Relaxed point defects in Tl3ScIn2Se6 (I4/mcm)

Each is one defect in a periodic cell, named by the atoms that it adds and removes. Nearby atoms may have rearranged, and its site needn't be the most stable one. Unless it was free, the lattice is the bulk crystal's, which may come from another functional.

One Se vacancy (In8Sc4Se23Tl12, charge +2), relaxed in r2SCAN+rVV10:
47
Lattice="-8.0897 -8.0897 0 8.0897 -8.0897 0 4.0448 -4.0448 10.177" pbc="T T T"
Se 5.391 -9.526 0.005
Se -1.453 -5.506 0.002
Tl 4.017 -12.214 1.718
Tl 8.134 -8.36 1.708
In -4.044 -8.09 1.691
Tl -0.103 -8.13 1.679
In 4.036 -8.089 1.701
In -0.093 -4.147 1.745
Tl 3.776 -3.97 1.69
In -0.731 -12.833 2.206
Se -2.541 -6.602 3.258
Se 5.527 -6.604 3.311
Se 1.415 -13.514 3.445
Se 6.716 -10.71 3.436
Se 1.453 -5.431 3.422
Se -1.385 -10.699 3.466
Se -5.356 -9.407 3.535
Se 2.742 -9.398 3.538
Sc -3.858 -7.91 5.04
Tl 0.214 -15.963 5.093
Tl -3.827 -11.941 5.098
Sc 0.22 -11.922 5.135
Tl 4.257 -11.945 5.074
Tl 0.2 -7.868 5.075
Sc 4.179 -7.934 5.117
Sc 0.192 -3.884 5.075
Se -1.281 -13.42 6.646
Se 6.803 -13.421 6.642
Se 2.673 -14.755 6.734
Se -2.605 -9.486 6.719
Se 5.456 -9.493 6.748
Se 2.648 -6.649 6.765
Se 1.525 -10.594 6.909
Se 9.616 -10.619 6.87
In 3.397 -16.861 8.009
Tl 4.018 -12.134 8.446
In 3.951 -8.183 8.438
In 0.035 -12.091 8.476
In 8.12 -12.107 8.468
Tl 0.009 -8.146 8.474
Tl 7.851 -8.01 8.46
Tl 4.141 -4.286 8.488
Se 2.485 -17.749 10.175
Se 1.372 -13.574 10.171
Se -1.438 -10.756 10.174
Se 6.654 -10.781 10.171
Se 5.353 -6.787 10.174

One Se vacancy (In8Sc4Se23Tl12, charge +1, atomic moments summing to 0.5 μB), loosely relaxed in r2SCAN+rVV10:
47
Lattice="-8.0897 -8.0897 0 8.0897 -8.0897 0 4.0448 -4.0448 10.177" pbc="T T T"
Se -2.678 -9.533 0.001
Se 5.4 -9.503 0.007
Se 2.627 -6.718 0.006
Se -1.431 -5.49 0.01
Tl 4.035 -12.196 1.715
Tl 8.121 -8.333 1.729
In -4.032 -8.079 1.697
Tl -0.045 -8.105 1.702
In 4.05 -8.076 1.714
In -0.063 -4.122 1.738
Tl 3.802 -3.985 1.716
In -0.721 -12.834 2.21
Se -2.53 -6.578 3.25
Se 1.436 -13.482 3.446
Se 6.716 -10.707 3.424
Se 5.512 -6.612 3.362
Se 1.461 -5.431 3.412
Se -1.378 -10.699 3.466
Se -5.338 -9.376 3.545
Se 2.724 -9.422 3.512
Tl 0.148 -7.934 5.048
Tl 0.239 -15.969 5.1
Tl 4.214 -11.984 5.087
Tl -3.836 -11.927 5.098
Sc 0.228 -11.904 5.146
Sc 4.139 -7.973 5.119
Sc -3.827 -7.876 5.053
Sc 0.117 -3.965 5.066
Se -1.278 -13.413 6.642
Se 2.708 -14.714 6.735
Se 6.762 -13.477 6.678
Se -2.537 -9.466 6.695
Se 9.553 -10.665 6.814
Se 5.462 -9.488 6.753
Se 2.644 -6.651 6.762
Se 1.535 -10.593 6.932
In 3.373 -16.922 7.934
Tl -0.028 -8.152 8.449
In 3.959 -8.173 8.439
Tl 3.986 -12.161 8.469
In 0.031 -12.098 8.481
In 8.097 -12.112 8.465
Tl 7.866 -7.998 8.451
Tl 4.129 -4.27 8.483
Se 2.485 -17.722 10.171
Se -1.438 -10.761 10.176
Se 5.377 -6.757 10.161

One Sc vacancy (In8Sc3Se24Tl12, charge -3), relaxed in r2SCAN+rVV10:
47
Lattice="-8.0897 -8.0897 0 8.0897 -8.0897 0 4.0448 -4.0448 10.177" pbc="T T T"
Se -1.356 -5.428 0.036
Se 1.373 -2.709 0.033
Se -1.371 -13.516 0.066
Se 1.381 -10.759 0.055
Tl 0.102 -16.164 1.746
Tl 3.989 -12.21 1.692
Tl -3.904 -11.945 1.689
Tl -0.165 -8.249 1.673
In -4.055 -8.065 1.672
In 4.02 -8.088 1.687
In 0.016 -4.076 1.793
In 0.015 -12.15 1.883
Se 1.537 -13.676 3.252
Se -1.474 -10.663 3.325
Se 6.688 -10.715 3.436
Se -5.445 -9.491 3.393
Se 2.621 -9.488 3.389
Se -2.651 -6.699 3.417
Se 5.4 -6.695 3.405
Se 1.424 -5.469 3.482
Sc 4.014 -16.173 5.072
Tl -0.023 -15.59 5.096
Tl -3.645 -12.133 5.105
Tl 3.543 -12.144 5.065
Sc 8.098 -12.114 5.088
Tl -0.035 -8.493 5.082
Sc 4.001 -8.095 5.089
Se 6.694 -13.531 6.738
Se 9.511 -10.707 6.736
Se 5.432 -9.504 6.72
Se 2.65 -14.781 6.793
Se -2.675 -9.476 6.767
Se 2.626 -6.68 6.756
Se -1.533 -13.631 6.898
Se 1.517 -10.606 6.859
In 0.001 -12.111 8.244
In 8.106 -12.125 8.413
Tl 4.049 -12.039 8.426
In 4.044 -8.104 8.442
Tl 8.01 -8.121 8.447
In 4.045 -16.187 8.525
Tl 0.116 -8.128 8.452
Tl 4.11 -4.167 8.524
Se 1.362 -13.481 10.094
Se -1.36 -10.752 10.075
Se 6.702 -10.745 10.142
Se 9.47 -13.517 10.162

One Sc vacancy (In8Sc3Se24Tl12, charge -2, atomic moments summing to 0.7 μB), relaxed in r2SCAN+rVV10:
47
Lattice="-8.0897 -8.0897 0 8.0897 -8.0897 0 4.0448 -4.0448 10.177" pbc="T T T"
Se -1.351 -5.43 0.037
Se 1.384 -2.7 0.044
Se -1.374 -13.519 0.053
Se 1.384 -10.755 0.055
Tl 0.099 -16.172 1.745
Tl 4.005 -12.212 1.689
Tl -3.914 -11.944 1.688
Tl -0.17 -8.237 1.663
In -4.055 -8.067 1.67
In 4.018 -8.079 1.691
In 0.018 -4.076 1.798
In 0.01 -12.152 1.868
Se 1.521 -13.679 3.267
Se -1.481 -10.668 3.324
Se 6.681 -10.704 3.425
Se -5.448 -9.496 3.386
Se 2.618 -9.485 3.39
Se -2.648 -6.696 3.413
Se 5.402 -6.686 3.411
Se 1.426 -5.462 3.492
Tl -0.026 -15.571 5.099
Tl -3.632 -12.132 5.11
Tl 3.486 -12.141 5.058
Sc 8.086 -12.106 5.088
Tl -0.039 -8.541 5.072
Sc -4.067 -8.093 5.064
Sc 4.007 -8.098 5.099
Se 6.693 -13.544 6.745
Se 9.51 -10.703 6.741
Se 5.437 -9.512 6.726
Se 2.655 -14.782 6.781
Se -2.663 -9.479 6.769
Se 2.631 -6.682 6.762
Se -1.528 -13.627 6.878
Se 1.515 -10.602 6.856
In 0 -12.117 8.255
In 8.108 -12.129 8.413
Tl 4.065 -12.043 8.425
In 4.058 -8.098 8.448
Tl 8.014 -8.127 8.443
In 4.051 -16.184 8.518
Tl 0.119 -8.118 8.469
Tl 4.104 -4.163 8.532
Se 1.368 -13.488 10.091
Se -1.362 -10.748 10.075
Se 6.7 -10.738 10.138
Se 9.472 -13.514 10.169

One In vacancy (In7Sc4Se24Tl12, charge -3), relaxed in r2SCAN+rVV10:
47
Lattice="-8.0897 -8.0897 0 8.0897 -8.0897 0 4.0448 -4.0448 10.177" pbc="T T T"
Se 2.676 -6.701 0
Tl 0.048 -15.716 1.722
Tl 3.525 -12.187 1.673
Tl 0.012 -8.708 1.716
In -4.051 -8.124 1.748
In 4.059 -8.134 1.701
In 0.016 -4.059 1.687
Tl -3.444 -12.166 1.76
Se 6.688 -10.723 3.37
Se -5.467 -9.515 3.439
Se 2.66 -9.53 3.427
Se 5.443 -6.752 3.445
Se 1.433 -5.474 3.377
Se 1.511 -13.648 3.519
Se -2.673 -6.712 3.454
Se -1.438 -10.689 3.559
Sc 0.057 -12.159 4.965
Sc 0.043 -4.023 4.969
Tl 0.054 -16.106 5.128
Sc 3.919 -16.117 5.131
Tl 4 -12.243 5.085
Tl -3.975 -12.015 5.097
Tl -0.175 -8.138 5.055
Sc 4.004 -8.109 5.111
Se -1.372 -13.526 6.694
Se 6.723 -13.464 6.666
Se 1.418 -10.725 6.694
Se 9.481 -10.706 6.671
Se 5.425 -9.49 6.747
Se 2.619 -6.675 6.724
Se -2.73 -9.41 6.801
Se 2.621 -14.764 6.92
In 0.037 -12.137 8.376
In 8.106 -12.091 8.417
Tl 4.169 -12.115 8.542
In 4.014 -8.071 8.453
Tl -0.069 -7.915 8.453
Tl 3.933 -3.961 8.512
Tl 8.12 -8.185 8.592
In 4.03 -16.171 8.67
Se 2.583 -17.694 10.105
Se 5.563 -14.686 10.061
Se 9.49 -13.526 10.122
Se -1.358 -10.786 10.132
Se 5.423 -6.689 10.141
Se 1.373 -13.522 10.165
Se 2.65 -9.485 10.16

One In vacancy (In7Sc4Se24Tl12, charge -2, atomic moments summing to 0.7 μB), relaxed in r2SCAN+rVV10:
47
Lattice="-8.0897 -8.0897 0 8.0897 -8.0897 0 4.0448 -4.0448 10.177" pbc="T T T"
Se -2.662 -9.515 0.03
Se 2.678 -6.706 0.048
Se -1.41 -5.441 -0.001
Tl 0.182 -15.88 1.735
Tl 3.589 -12.3 1.651
Tl 0.115 -8.729 1.743
In 4.096 -8.183 1.695
In -4.024 -8.133 1.731
In 0.086 -4.141 1.693
Tl -3.191 -12.335 1.8
Se 6.798 -10.787 3.421
Se 2.682 -9.567 3.422
Se -5.467 -9.508 3.405
Se 5.508 -6.823 3.441
Se -2.637 -6.695 3.397
Se 1.535 -5.53 3.351
Se -1.194 -10.874 3.526
Se 1.738 -13.885 3.642
Sc 3.559 -15.708 4.958
Tl 4.263 -12.004 5.03
Tl -3.861 -11.737 5.047
Sc 0.158 -4.127 5.005
Sc 0.253 -12.308 5.055
Tl -0.381 -8.281 5.073
Sc 3.897 -8.009 5.092
Tl 7.974 -8.19 5.196
Se -2.97 -9.172 6.582
Se -1.368 -13.515 6.709
Se 6.685 -13.446 6.674
Se 1.449 -10.711 6.735
Se 9.467 -10.688 6.698
Se 5.324 -9.404 6.738
Se 2.519 -6.586 6.731
Se 2.452 -14.624 7.093
In 0.076 -12.156 8.395
In 8.067 -12.058 8.427
Tl -0.204 -7.85 8.399
Tl 3.874 -3.916 8.403
In 3.881 -8 8.452
In 3.934 -16.12 8.643
Tl 4.092 -12.137 8.555
Tl 7.972 -8.057 8.665
Se 2.65 -17.792 10.109
Se 5.536 -14.735 10.093
Se 9.471 -13.558 10.081
Se -1.366 -10.799 10.105
Se 5.351 -6.644 10.128

One interstitial Se atom (In8Sc4Se25Tl12, charge -2), loosely relaxed in r2SCAN+rVV10:
49
Lattice="-8.0897 -8.0897 0 8.0897 -8.0897 0 4.0448 -4.0448 10.177" pbc="T T T"
Se -1.294 -13.509 0.033
Se 1.359 -10.751 0.091
Se -5.429 -6.668 0.059
Se 2.811 -6.485 0.14
Se -1.346 -5.352 0.112
In -4.227 -8.466 1.521
Tl 4.349 -12.136 1.746
Tl 8.137 -8.164 1.667
Tl 0.257 -7.874 1.684
In 0.401 -12.444 1.796
Tl -3.526 -12.185 1.808
In 4.161 -8.052 1.77
In 0.198 -3.995 1.781
Se -2.306 -9.026 3.115
Se 1.923 -13.912 3.359
Se 6.793 -10.597 3.37
Se -5.729 -9.469 3.448
Se 5.585 -6.712 3.448
Se 2.658 -9.363 3.463
Se 1.473 -5.472 3.494
Se -2.401 -5.836 3.849
Se -0.825 -11.554 3.857
Sc -3.996 -7.774 4.683
Tl -3.976 -11.669 4.959
Sc -0.443 -4.441 4.988
Sc 3.974 -7.848 5.111
Tl 3.974 -11.87 5.151
Tl -0.067 -8.474 5.165
Tl 8.115 -8.425 5.152
Sc 0.616 -12.912 5.447
Se 9.285 -10.942 6.549
Se 2.568 -14.653 6.631
Se -2.864 -9.24 6.674
Se -1.554 -13.626 6.752
Se 5.259 -9.391 6.75
Se 2.473 -6.579 6.799
Se 1.352 -10.822 6.879
Se 6.469 -13.518 7.15
Tl 3.761 -3.884 8.333
In -0.307 -12.093 8.388
Tl 7.855 -8.017 8.38
In 3.919 -15.982 8.464
In 7.995 -12.006 8.509
In 3.881 -7.971 8.472
Tl -0.187 -7.866 8.507
Tl 3.724 -12.079 8.567
Se 1.173 -13.723 9.826
Se 9.492 -13.445 10.143
Se 5.435 -6.648 10.123

One interstitial Sc atom (In8Sc5Se24Tl12, charge +3), loosely relaxed in r2SCAN+rVV10:
49
Lattice="-8.0897 -8.0897 0 8.0897 -8.0897 0 4.0448 -4.0448 10.177" pbc="T T T"
Se 2.611 -6.677 0.035
Se -2.818 -9.298 0.17
In 0.238 -12.342 1.643
Tl 4.28 -11.893 1.6
Tl 7.904 -8.286 1.678
Tl 0.375 -8.064 1.661
In 4.097 -8.071 1.707
Tl 4.071 -4.316 1.689
In 0.121 -4.155 1.681
In -4.668 -7.393 1.769
Sc -2.529 -9.347 2.688
Se 1.708 -13.799 3.252
Se -2.52 -6.765 3.275
Se 2.711 -9.516 3.405
Se -5.1 -9.431 3.441
Se 5.535 -6.685 3.389
Se 1.553 -5.57 3.353
Se 6.836 -10.851 3.465
Se -0.972 -11.171 3.68
Tl 4.29 -11.916 5.054
Tl 8.021 -8.38 5.116
Sc 4.047 -8.013 5.059
Sc 0.151 -4.242 5.093
Sc 3.925 -15.718 5.174
Tl -3.857 -12.214 5.174
Tl 0.215 -8.324 5.158
Sc 0.544 -12.701 5.371
Se -2.844 -9.258 6.609
Se 6.602 -13.542 6.701
Se 9.46 -10.733 6.718
Se 2.579 -6.611 6.672
Se 2.368 -14.55 6.845
Se -1.378 -13.582 6.829
Se 1.461 -10.768 6.79
Se 5.398 -9.428 6.752
In 7.951 -12.059 8.386
In 3.934 -7.993 8.443
Tl -0.191 -7.891 8.396
In 3.876 -16.05 8.454
In -0.109 -12.007 8.467
Tl 3.879 -12.006 8.475
Tl 7.91 -7.972 8.519
Tl 3.838 -3.944 8.455
Se -1.628 -10.495 9.857
Se 5.398 -14.752 10.139
Se 9.442 -13.47 10.082
Se 2.642 -17.555 10.176
Se 2.645 -9.464 10.164
Se 5.406 -6.663 10.161

One interstitial Sc atom (In8Sc5Se24Tl12, charge +2, atomic moments summing to 0.7 μB), loosely relaxed in r2SCAN+rVV10:
49
Lattice="-8.0897 -8.0897 0 8.0897 -8.0897 0 4.0448 -4.0448 10.177" pbc="T T T"
Se 2.645 -6.673 0.055
In 0.224 -12.315 1.647
Tl 4.277 -11.968 1.63
Tl 7.911 -8.303 1.696
Tl 0.335 -8.082 1.654
In 4.093 -8.103 1.725
In -4.784 -7.444 1.711
Tl 4.086 -4.356 1.7
In 0.135 -4.147 1.697
Sc -2.764 -9.328 2.548
Se 1.669 -13.769 3.262
Se 2.7 -9.521 3.42
Se -2.57 -6.82 3.384
Se 5.527 -6.693 3.39
Se 1.555 -5.559 3.377
Se 6.843 -10.841 3.469
Se -1.051 -11.055 3.604
Se -5.221 -9.576 3.553
Tl 4.28 -11.984 5.067
Tl 0.123 -8.253 5.135
Tl 8.021 -8.335 5.145
Sc 4.03 -8.006 5.069
Sc 0.174 -4.202 5.112
Sc 3.908 -15.904 5.198
Tl -3.899 -12.138 5.194
Sc 0.431 -12.579 5.277
Se 6.654 -13.502 6.737
Se 1.465 -10.756 6.749
Se 9.498 -10.705 6.743
Se 5.399 -9.417 6.745
Se -2.769 -9.296 6.689
Se 2.59 -6.605 6.698
Se 2.427 -14.557 6.798
Se -1.36 -13.572 6.81
In 8.014 -12.043 8.421
In 3.963 -7.987 8.448
Tl -0.125 -7.898 8.4
Tl -0.106 -15.995 8.528
In 3.897 -16.017 8.455
In -0.051 -12.026 8.474
Tl 3.878 -12.012 8.467
Tl 3.913 -3.926 8.479
Se -1.611 -10.427 9.739
Se 9.47 -13.489 10.122
Se 2.659 -17.551 10.168
Se 5.425 -14.743 10.151
Se 1.368 -13.468 10.163
Se 2.664 -9.461 10.174
Se 5.429 -6.66 10.172

One interstitial Tl atom (In8Sc4Se24Tl13, charge +3), loosely relaxed in r2SCAN+rVV10:
49
Lattice="-8.0897 -8.0897 0 8.0897 -8.0897 0 4.0448 -4.0448 10.177" pbc="T T T"
Se 1.371 -10.725 0.004
Se -2.703 -9.49 0.047
Se 2.622 -6.719 0.037
Se -1.47 -5.501 0.062
Tl 0.187 -8.021 1.522
Tl 4.106 -12.057 1.583
Tl 4.007 -4.064 1.614
In 0.199 -12.364 1.653
In -4.239 -8.184 1.654
Tl 8.019 -8.209 1.696
In 4.149 -8.01 1.709
In -0.082 -4.041 1.732
Se 5.601 -6.577 3.325
Se 1.572 -13.714 3.412
Se 6.631 -10.707 3.438
Se -5.606 -9.593 3.371
Se -2.827 -6.738 3.393
Se -1.446 -11.222 3.473
Se 1.422 -5.396 3.46
Se 2.806 -9.368 3.561
Tl -1.398 -8.779 4.483
Sc 3.486 -15.949 4.986
Tl 4.074 -12.044 5.028
Sc 8.063 -12.074 5.127
Tl 8.02 -8.205 5.121
Sc 4.427 -8.006 5.109
Tl 3.944 -3.961 5.092
Sc 0.16 -12.45 5.209
Tl 1.077 -7.711 5.177
Se -3.061 -9.35 6.583
Se 6.68 -13.571 6.708
Se 1.322 -10.73 6.727
Se 2.364 -14.532 6.834
Se -1.481 -13.597 6.811
Se 9.465 -10.704 6.794
Se 5.472 -9.631 6.82
Se 2.881 -6.612 6.774
In 8.022 -12.151 8.446
Tl 3.894 -12.082 8.378
Tl -0.299 -8.123 8.384
In 3.823 -15.929 8.47
In -0.043 -12.152 8.471
Tl -4.049 -12.063 8.547
In 4.044 -8.271 8.523
Tl 7.984 -8.053 8.486
Se 2.668 -17.562 10.124
Se -1.463 -10.716 10.12
Se 9.438 -13.553 10.152
Se 5.357 -6.75 10.169

One interstitial Tl atom (In8Sc4Se24Tl13, charge +1), relaxed in r2SCAN+rVV10:
49
Lattice="-8.0897 -8.0897 0 8.0897 -8.0897 0 4.0448 -4.0448 10.177" pbc="T T T"
Tl -0.025 -8.096 0.451
Tl 0.027 -16.17 1.647
In -4.142 -8.17 1.65
Tl 3.842 -12.424 1.651
In -0.028 -12.201 1.697
In 4.018 -8.08 1.683
Tl 4.092 -4.103 1.66
In 0.047 -4.009 1.655
Se 1.45 -13.648 3.325
Se 2.651 -9.562 3.348
Se -5.553 -9.536 3.346
Tl 0.012 -7.991 3.273
Se -2.805 -6.663 3.339
Se 1.517 -5.38 3.334
Se 6.752 -10.718 3.384
Se 5.411 -6.704 3.4
Se -1.38 -10.866 3.485
Tl 4.237 -11.911 4.718
Sc 3.776 -16.079 4.989
Tl -4.009 -12.114 5.025
Tl 7.949 -8.153 5.044
Sc 3.911 -8.03 5.027
Sc 0.097 -4.037 5.036
Sc 0.125 -12.261 5.056
Tl -0.347 -8.439 6.082
Se -2.975 -9.508 6.631
Se 5.391 -9.429 6.639
Se 2.478 -14.685 6.749
Se -1.43 -13.506 6.694
Se 6.708 -13.465 6.694
Se 1.467 -10.767 6.732
Se 9.503 -10.647 6.688
Se 2.577 -6.6 6.718
Tl 3.997 -12.17 7.736
Tl -0.064 -16.108 8.42
In 3.893 -16.137 8.416
Tl -4.067 -12.1 8.423
In -0.018 -12.142 8.403
In 8.096 -12.01 8.385
In 4.07 -7.986 8.367
Tl 0.337 -7.744 8.855
Se 5.406 -14.876 10.125
Se 1.306 -13.596 10.133
Se 9.525 -13.392 10.12
Se -1.413 -10.739 10.085
Se 6.723 -10.67 10.138
Se 2.662 -9.388 10.092
Se 5.444 -6.644 10.108
Se 2.596 -17.579 10.152

One interstitial Tl atom (In8Sc4Se24Tl13, charge +2, atomic moments summing to 0.7 μB), relaxed in r2SCAN+rVV10:
49
Lattice="-8.0897 -8.0897 0 8.0897 -8.0897 0 4.0448 -4.0448 10.177" pbc="T T T"
Tl -0.03 -8.107 0.438
Tl 3.816 -12.451 1.625
Tl -4 -12.175 1.649
Tl 0.019 -16.18 1.653
In -0.03 -12.178 1.696
In -4.134 -8.186 1.66
In 3.997 -8.075 1.689
In 0.044 -4.021 1.661
Tl 0.032 -7.964 3.249
Se 1.441 -13.641 3.313
Se 6.764 -10.716 3.39
Se -5.55 -9.552 3.355
Se 2.603 -9.537 3.356
Se -2.762 -6.702 3.357
Se 5.399 -6.694 3.394
Se 1.502 -5.422 3.357
Se -1.349 -10.8 3.487
Tl 4.261 -11.92 4.669
Sc 3.795 -16.107 4.994
Tl -3.995 -12.131 5.03
Tl 7.954 -8.133 5.04
Sc 3.919 -8.033 5.037
Sc 0.127 -12.252 5.059
Sc 0.106 -4.019 5.053
Tl -0.362 -8.438 6.049
Se 5.39 -9.463 6.633
Se 2.484 -14.676 6.719
Se -1.425 -13.5 6.703
Se 6.716 -13.477 6.688
Se 1.449 -10.734 6.725
Se 9.511 -10.635 6.707
Se -2.943 -9.504 6.659
Se 2.578 -6.621 6.738
Tl 4.006 -12.193 7.709
Tl -0.072 -16.104 8.411
In 3.871 -16.121 8.417
Tl -4.067 -12.11 8.439
In -0.022 -12.113 8.406
In 8.092 -12.012 8.388
In 4.072 -8.031 8.376
Tl 0.339 -7.698 8.833
Se 5.39 -14.829 10.11
Se 1.342 -13.568 10.122
Se 9.515 -13.389 10.133
Se -1.421 -10.75 10.113
Se 6.677 -10.692 10.135
Se 2.663 -9.43 10.117
Se 5.442 -6.669 10.108
Se 2.591 -17.567 10.159

One interstitial In atom (In9Sc4Se24Tl12, charge +3), loosely relaxed in r2SCAN+rVV10:
49
Lattice="-8.0897 -8.0897 0 8.0897 -8.0897 0 4.0448 -4.0448 10.177" pbc="T T T"
Se -2.686 -9.498 0.038
Se 2.623 -6.718 0.027
Se -1.458 -5.493 0.051
In 0.242 -12.335 1.646
Tl 4.14 -12.037 1.63
In -4.247 -8.226 1.645
Tl 0.178 -8.032 1.556
Tl 4.024 -4.099 1.614
Tl 8.015 -8.205 1.695
In 4.116 -8.042 1.707
In -0.061 -4.042 1.722
Se -5.63 -9.625 3.35
Se 5.561 -6.621 3.342
Se 1.566 -13.685 3.432
Se 6.635 -10.717 3.427
Se -2.808 -6.839 3.436
Se 1.423 -5.404 3.446
Se -1.408 -11.109 3.459
Se 2.736 -9.409 3.517
In -1.502 -8.799 4.551
Sc 3.427 -16.001 5
Tl 4.085 -12.066 5.056
Sc 8.092 -12.06 5.116
Tl 7.969 -8.162 5.113
Sc 4.314 -8.046 5.077
Tl 3.967 -4.018 5.086
Sc 0.158 -12.38 5.198
Tl 0.927 -7.72 5.164
Se -3.043 -9.365 6.572
Se 6.715 -13.562 6.7
Se 1.345 -10.712 6.744
Se 2.8 -6.644 6.74
Se 2.377 -14.531 6.838
Se -1.457 -13.57 6.794
Se 9.485 -10.679 6.788
Se 5.464 -9.597 6.794
In 8.046 -12.132 8.438
Tl 3.946 -12.049 8.401
Tl -0.197 -8.127 8.445
In 3.851 -15.897 8.475
Tl -4.041 -12.088 8.545
In -0.02 -12.147 8.472
In 4.036 -8.239 8.501
Tl 8.005 -8.046 8.483
Se 2.702 -17.538 10.128
Se 9.452 -13.544 10.149
Se -1.446 -10.723 10.13
Se 5.453 -14.746 10.17
Se 5.365 -6.741 10.154

One interstitial In atom (In9Sc4Se24Tl12, charge +1), relaxed in r2SCAN+rVV10:
49
Lattice="-8.0897 -8.0897 0 8.0897 -8.0897 0 4.0448 -4.0448 10.177" pbc="T T T"
Se -1.447 -13.532 0.008
Se 1.302 -10.738 0.027
Se -2.723 -9.466 0.001
Se 5.423 -9.427 0.027
Se 2.625 -6.664 0.02
Se 1.392 -2.62 0.017
Tl 3.726 -12.237 1.452
In -0.071 -12.189 1.749
In -4.133 -8.105 1.732
In 4.008 -8.08 1.741
Tl 8.046 -8.088 1.71
In 0.056 -4.053 1.736
Tl 4.041 -4.11 1.695
Tl 0.099 -8.062 2.701
Se 1.422 -13.61 3.371
Se -5.515 -9.533 3.409
Se 2.606 -9.539 3.421
Se -2.713 -6.711 3.436
Se 1.5 -5.46 3.415
Se -1.406 -10.813 3.515
Se 6.815 -10.728 3.476
Se 5.411 -6.711 3.454
Tl 4.243 -12.007 4.427
Sc 3.88 -16.149 5.075
Sc 0.094 -12.218 5.1
Tl -3.989 -12.096 5.091
Tl 8.037 -8.172 5.091
Sc 3.926 -8.034 5.098
Sc 0.108 -4.098 5.128
Tl -0.311 -8.307 5.602
Se 1.387 -10.663 6.749
Se -2.819 -9.494 6.744
Se 5.447 -9.393 6.697
Se 2.497 -14.755 6.77
Se -1.415 -13.495 6.757
Se 6.742 -13.546 6.794
Se 9.505 -10.687 6.769
Se 2.6 -6.612 6.798
Tl 4.015 -12.123 7.326
In -0.041 -12.062 8.441
In 4.085 -8.02 8.445
Tl -0.071 -16.057 8.462
In 3.935 -16.144 8.465
In 8.088 -12.046 8.477
Tl 3.995 -4.02 8.49
Tl 0.266 -7.851 8.582
In 3.899 -12.133 10.099
Se -1.454 -10.743 10.167
Se 2.66 -9.423 10.167

One interstitial In atom (In9Sc4Se24Tl12, charge +2, atomic moments summing to 0.6 μB), relaxed in r2SCAN+rVV10:
49
Lattice="-8.0897 -8.0897 0 8.0897 -8.0897 0 4.0448 -4.0448 10.177" pbc="T T T"
Se -1.448 -13.51 0.008
Se 5.423 -9.414 0.017
Se 2.543 -6.725 0.015
Se -1.34 -5.467 0.01
Se 1.39 -2.64 0.007
Tl 3.715 -12.293 1.447
In -0.094 -12.133 1.74
In -4.113 -8.103 1.73
In 3.992 -8.108 1.742
Tl 8.053 -8.081 1.694
In 0.084 -4.071 1.742
Tl 4.046 -4.096 1.699
Tl 0.109 -8.027 2.741
Se 1.425 -13.575 3.326
Se 6.797 -10.745 3.445
Se 2.6 -9.55 3.435
Se -5.501 -9.548 3.391
Se -2.713 -6.698 3.439
Se 5.387 -6.697 3.43
Se -1.407 -10.781 3.539
Se 1.512 -5.463 3.451
Tl 4.264 -12.011 4.457
Sc 3.89 -16.17 5.064
Sc 0.098 -12.223 5.094
Tl -3.983 -12.111 5.117
Tl 8.019 -8.14 5.056
Sc 3.918 -8.026 5.095
Sc 0.101 -4.066 5.129
Tl -0.329 -8.331 5.628
Se 2.494 -14.735 6.719
Se 1.402 -10.667 6.736
Se 5.428 -9.432 6.672
Se -1.395 -13.513 6.765
Se 6.727 -13.539 6.769
Se 9.488 -10.659 6.782
Se -2.817 -9.48 6.769
Se 2.591 -6.635 6.828
Tl 4 -12.148 7.366
In -0.02 -12.06 8.434
In 4.094 -8.062 8.444
Tl -0.064 -16.089 8.463
In 3.901 -16.116 8.451
In 8.078 -12.056 8.462
Tl 3.997 -4.027 8.49
Tl 0.274 -7.813 8.604
In 3.937 -12.113 10.144
Se 5.302 -14.697 10.174
Se 1.414 -13.462 10.173
Se -1.449 -10.764 10.164

Se in place of one Sc atom (In8Sc3Se25Tl12, charge +1), relaxed in r2SCAN+rVV10:
48
Lattice="-8.0897 -8.0897 0 8.0897 -8.0897 0 4.0448 -4.0448 10.177" pbc="T T T"
Se -2.618 -9.502 0.102
Se -5.422 -6.691 0.072
In 0.127 -12.174 1.648
Tl 4.189 -12.127 1.649
Tl 0.033 -16.18 1.714
In 4.084 -8.112 1.699
Tl 0.092 -7.988 1.668
Tl 4.098 -4.101 1.729
In 0.055 -4.023 1.674
In -4.029 -8.087 1.792
Se 1.545 -13.558 3.33
Se 6.703 -10.722 3.372
Se -5.46 -9.516 3.44
Se 2.644 -9.503 3.381
Se 5.47 -6.679 3.4
Se 1.41 -5.464 3.402
Se -1.288 -10.817 3.453
Se -2.627 -6.691 3.483
Tl 3.986 -12.12 5.036
Sc 4.019 -8.074 5.036
Sc -0.05 -4.091 5.046
Sc 3.974 -16.156 5.114
Se -0.096 -12.337 5.095
Tl 8.039 -8.167 5.109
Tl -0.051 -8.112 5.06
Tl 3.93 -4.038 5.131
Se 1.152 -10.91 6.621
Se 2.556 -14.737 6.749
Se 6.642 -13.56 6.746
Se 9.441 -10.741 6.689
Se -2.693 -9.494 6.733
Se 5.388 -9.524 6.698
Se 2.57 -6.709 6.697
Se -1.571 -13.548 6.907
In 3.993 -16.147 8.411
In 8.073 -12.151 8.418
In 4.021 -8.069 8.399
Tl 4.093 -12.161 8.453
Tl -4.126 -12.049 8.524
Tl 8.083 -8.147 8.511
Tl -0.119 -8.023 8.457
In -0.077 -12.241 8.588
Se 5.446 -14.764 10.094
Se 9.49 -13.538 10.123
Se 2.684 -9.487 10.141
Se 5.461 -6.688 10.086
Se 2.666 -17.556 10.171
Se 6.71 -10.755 10.159
